Relaxed structures: Fm-3m SrSe(100) on Pmn21 Cu3AsS4(110)

6 cells of SrSe(100) on 2 of Cu3AsS4(110), with [001] along [001]; the film is strained by +3.7% and −2.3% in the plane and +0.1% along its normal. The learned potential PET-MAD placed the film on the substrate, for up to three pairs of terminations. DFT then relaxed up to 6 Å on each side of the interface, with the rest of the substrate held and the rest of the film rigid, and the same atoms of each slab alone.

The interface (20 As, 60 Cu, 80 S, 36 Se and 36 Sr atoms), relaxed in r2SCAN+rVV10:
232
Lattice="6.1074 0 0 0 19.4467 0 0 0 56" pbc="T T F"
S 3.785 2.035 7.399
S 3.785 11.758 7.399
S 0.773 4.373 7.872
S 0.773 14.097 7.872
Cu 5.856 2.414 8.059
Cu 5.856 12.138 8.059
Cu 2.853 3.802 8.36
Cu 2.853 13.525 8.36
S 3.757 8.398 8.533
S 3.757 18.122 8.533
S 0.78 0.653 8.902
S 0.78 10.377 8.902
As 3.045 0.705 9.001
As 3.045 10.428 9.001
Cu 5.821 8.487 9.242
Cu 5.821 18.211 9.242
S 3.888 5.043 9.84
S 3.888 14.767 9.84
As 0.02 4.949 9.862
As 0.02 14.672 9.862
S 0.856 6.981 10.32
Cu 3.115 7.124 10.273
S 0.856 16.704 10.32
Cu 3.115 16.847 10.273
Cu 6.067 1.437 10.901
Cu 6.067 11.16 10.901
S 3.796 1.427 11.015
S 3.796 11.15 11.015
S 0.765 3.526 11.415
Cu 3.044 3.56 11.378
S 0.765 13.249 11.415
Cu 3.044 13.284 11.378
S 3.849 7.721 12.311
Cu 6.103 7.721 12.301
S 3.849 17.444 12.311
Cu 6.103 17.444 12.301
S 0.753 0.115 12.621
S 0.753 9.838 12.621
Cu 3.01 0.062 12.654
Cu 3.01 9.786 12.654
Cu 6.064 4.267 13.409
Cu 6.064 13.99 13.409
S 3.807 4.242 13.466
S 3.807 13.965 13.466
S 0.817 6.306 13.879
As 3.055 6.324 13.859
S 0.817 16.029 13.879
As 3.055 16.047 13.859
As 0.002 0.792 14.629
S 3.871 0.81 14.608
As 0.002 10.516 14.629
S 3.871 10.533 14.608
S 0.753 2.874 15.022
S 0.753 12.598 15.022
Cu 3.01 2.849 15.079
Cu 3.01 12.572 15.079
Cu 6.064 7.054 15.834
Cu 6.064 16.777 15.834
S 3.807 7.001 15.867
S 3.807 16.724 15.867
S 0.779 9.144 16.205
Cu 3.048 9.139 16.21
S 0.779 18.867 16.205
Cu 3.048 18.863 16.21
S 3.833 3.506 17.097
Cu 6.101 3.51 17.093
S 3.833 13.229 17.097
Cu 6.101 13.233 17.093
S 0.753 5.648 17.436
S 0.753 15.372 17.436
Cu 3.01 5.596 17.469
Cu 3.01 15.319 17.469
Cu 6.064 0.077 18.224
Cu 6.064 9.8 18.224
S 3.807 0.052 18.28
S 3.807 9.775 18.28
S 0.817 2.116 18.694
As 3.055 2.134 18.674
S 0.817 11.839 18.694
As 3.055 11.857 18.674
As 0.002 6.326 19.444
S 3.871 6.344 19.423
As 0.002 16.049 19.444
S 3.871 16.067 19.423
S 0.753 8.408 19.837
S 0.753 18.131 19.837
Cu 3.01 8.383 19.894
Cu 3.01 18.106 19.894
Cu 6.064 2.864 20.649
Cu 6.064 12.587 20.649
S 3.807 2.811 20.682
S 3.807 12.534 20.682
Cu 3.048 4.95 21.025
S 0.779 4.954 21.02
S 0.779 14.677 21.02
Cu 3.048 14.673 21.025
S 3.833 9.039 21.912
Cu 6.101 9.043 21.907
S 3.833 18.762 21.912
Cu 6.101 18.767 21.907
Cu 3.01 1.406 22.284
S 0.753 1.459 22.251
Cu 3.01 11.129 22.284
S 0.753 11.182 22.251
Cu 6.064 5.611 23.039
Cu 6.064 15.334 23.039
S 3.807 5.585 23.096
S 3.807 15.309 23.096
S 0.817 7.65 23.509
As 3.055 7.667 23.489
S 0.817 17.373 23.509
As 3.055 17.391 23.489
S 3.871 2.154 24.238
S 3.871 11.877 24.238
As 0.002 2.136 24.259
As 0.002 11.859 24.259
S 0.753 4.218 24.652
Cu 3.01 4.193 24.709
S 0.753 13.941 24.652
Cu 3.01 13.916 24.709
Cu 6.043 18.068 25.442
S 3.816 8.372 25.531
Cu 6.075 8.449 25.457
S 3.811 18.004 25.484
S 0.799 0.683 25.748
Cu 3.039 0.667 25.707
S 0.783 10.536 25.892
Cu 3.066 10.522 25.911
Cu 0.002 4.929 26.719
S 3.838 4.986 26.7
S 3.808 14.521 26.748
Cu 6.09 14.47 26.785
S 0.753 16.652 26.989
S 0.747 7.073 27.089
Cu 3.002 16.61 27.099
Cu 3.011 7.087 27.278
S 3.913 1.369 27.672
Cu 0.047 1.337 27.754
Cu 0.019 11.206 27.948
S 3.859 11.147 27.981
S 0.892 3.376 28.126
As 3.115 3.409 28.092
As 3.002 13.252 28.418
S 0.747 13.251 28.597
As 0.028 17.504 28.924
Cu 2.808 19.368 28.855
S 3.878 17.471 28.988
As 0.023 7.69 29.146
Cu 2.869 9.515 29.08
S 3.847 7.563 29.394
S 0.721 0.086 29.493
S 0.731 9.75 29.591
Cu 5.889 4.442 29.699
S 3.859 3.738 30.142
S 3.787 14.16 30.268
S 0.919 6.159 30.477
S 0.731 16.24 30.538
Cu 6.004 14.102 30.557
Cu 3.134 5.795 30.714
Cu 2.992 16.394 30.752
Sr 3.221 1.714 32.874
Se 3.283 17.604 32.885
Sr 0.209 17.937 32.933
Se 0.169 1.699 32.974
Sr 0.097 11.112 32.957
Se 3.149 11.179 33.025
Se 0.141 14.227 33.023
Sr 0.102 4.961 33.135
Se 3.174 4.992 33.092
Sr 3.106 8.142 33.086
Sr 3.174 14.247 33.142
Se 0.033 8.089 33.22
Se 3.197 1.555 36.031
Sr 0.143 1.574 36.086
Sr 3.166 11.234 36.131
Se 0.113 11.292 36.142
Sr 0.127 14.476 36.13
Sr 3.207 17.737 36.076
Se 0.154 17.754 36.064
Se 0.12 4.793 36.179
Sr 3.173 4.836 36.182
Se 3.147 8.028 36.186
Sr 0.095 8.076 36.197
Se 3.181 14.517 36.172
Se 0.127 1.554 39.252
Sr 3.18 1.554 39.252
Sr 0.127 4.795 39.252
Se 3.18 4.795 39.252
Se 0.127 8.036 39.252
Sr 3.18 8.036 39.252
Sr 0.127 11.277 39.252
Se 3.18 11.277 39.252
Se 0.127 14.518 39.252
Sr 3.18 14.518 39.252
Sr 0.127 17.759 39.252
Se 3.18 17.759 39.252
Sr 0.127 1.554 42.38
Se 3.18 1.554 42.38
Se 0.127 4.795 42.38
Sr 3.18 4.795 42.38
Sr 0.127 8.036 42.38
Se 3.18 8.036 42.38
Se 0.127 11.277 42.38
Sr 3.18 11.277 42.38
Sr 0.127 14.518 42.38
Se 3.18 14.518 42.38
Se 0.127 17.759 42.38
Sr 3.18 17.759 42.38
Se 0.13 1.556 45.484
Sr 3.185 1.561 45.511
Sr 0.131 4.802 45.511
Se 3.184 4.797 45.484
Se 0.13 8.038 45.484
Sr 3.185 8.043 45.511
Sr 0.131 11.284 45.511
Se 3.184 11.279 45.484
Se 0.13 14.52 45.484
Sr 3.185 14.525 45.511
Sr 0.131 17.766 45.511
Se 3.184 17.761 45.484
Sr 0.129 1.558 48.539
Sr 3.182 4.799 48.539
Sr 0.129 8.04 48.539
Sr 3.182 11.281 48.539
Sr 0.129 14.523 48.539
Sr 3.182 17.764 48.539
Se 3.182 1.558 48.624
Se 0.128 4.799 48.624
Se 3.182 8.04 48.624
Se 0.128 11.281 48.624
Se 3.182 14.522 48.624
Se 0.128 17.763 48.624

The strained slab of Fm-3m SrSe(100) alone (36 Se and 36 Sr atoms), relaxed in r2SCAN+rVV10:
72
Lattice="6.1074 0 0 0 19.4467 0 0 0 28.8" pbc="T T F"
Se 0.126 1.557 6.593
Se 3.18 4.798 6.593
Se 0.126 8.039 6.593
Se 3.18 11.28 6.593
Se 0.126 14.522 6.593
Se 3.18 17.763 6.593
Sr 3.18 1.556 6.677
Sr 0.126 4.797 6.677
Sr 3.18 8.038 6.677
Sr 0.126 11.279 6.677
Sr 3.18 14.521 6.677
Sr 0.126 17.762 6.677
Sr 0.126 1.555 9.705
Se 3.179 1.556 9.732
Se 0.126 4.797 9.732
Sr 3.18 4.796 9.705
Sr 0.126 8.037 9.705
Se 3.179 8.038 9.732
Se 0.126 11.279 9.732
Sr 3.18 11.278 9.705
Sr 0.126 14.519 9.705
Se 3.179 14.52 9.732
Se 0.126 17.761 9.732
Sr 3.18 17.761 9.705
Se 0.126 1.553 12.836
Sr 3.179 1.553 12.836
Sr 0.126 4.794 12.836
Se 3.179 4.794 12.836
Se 0.126 8.035 12.836
Sr 3.179 8.035 12.836
Sr 0.126 11.276 12.836
Se 3.179 11.276 12.836
Se 0.126 14.517 12.836
Sr 3.179 14.517 12.836
Sr 0.126 17.758 12.836
Se 3.179 17.758 12.836
Sr 0.126 1.553 15.963
Se 3.179 1.553 15.963
Se 0.126 4.794 15.963
Sr 3.179 4.794 15.963
Sr 0.126 8.035 15.963
Se 3.179 8.035 15.963
Se 0.126 11.276 15.963
Sr 3.179 11.276 15.963
Sr 0.126 14.517 15.963
Se 3.179 14.517 15.963
Se 0.126 17.758 15.963
Sr 3.179 17.758 15.963
Se 0.128 1.554 19.068
Sr 3.183 1.559 19.094
Sr 0.13 4.801 19.094
Se 3.182 4.795 19.068
Se 0.128 8.037 19.068
Sr 3.183 8.042 19.094
Sr 0.13 11.283 19.094
Se 3.182 11.278 19.068
Se 0.128 14.519 19.068
Sr 3.183 14.524 19.094
Sr 0.13 17.765 19.094
Se 3.182 17.76 19.068
Sr 0.127 1.557 22.122
Sr 3.181 4.798 22.122
Sr 0.127 8.039 22.122
Sr 3.181 11.28 22.122
Sr 0.127 14.521 22.122
Sr 3.181 17.762 22.122
Se 3.181 1.557 22.207
Se 0.127 4.798 22.207
Se 3.181 8.039 22.207
Se 0.127 11.28 22.207
Se 3.181 14.521 22.207
Se 0.127 17.762 22.207
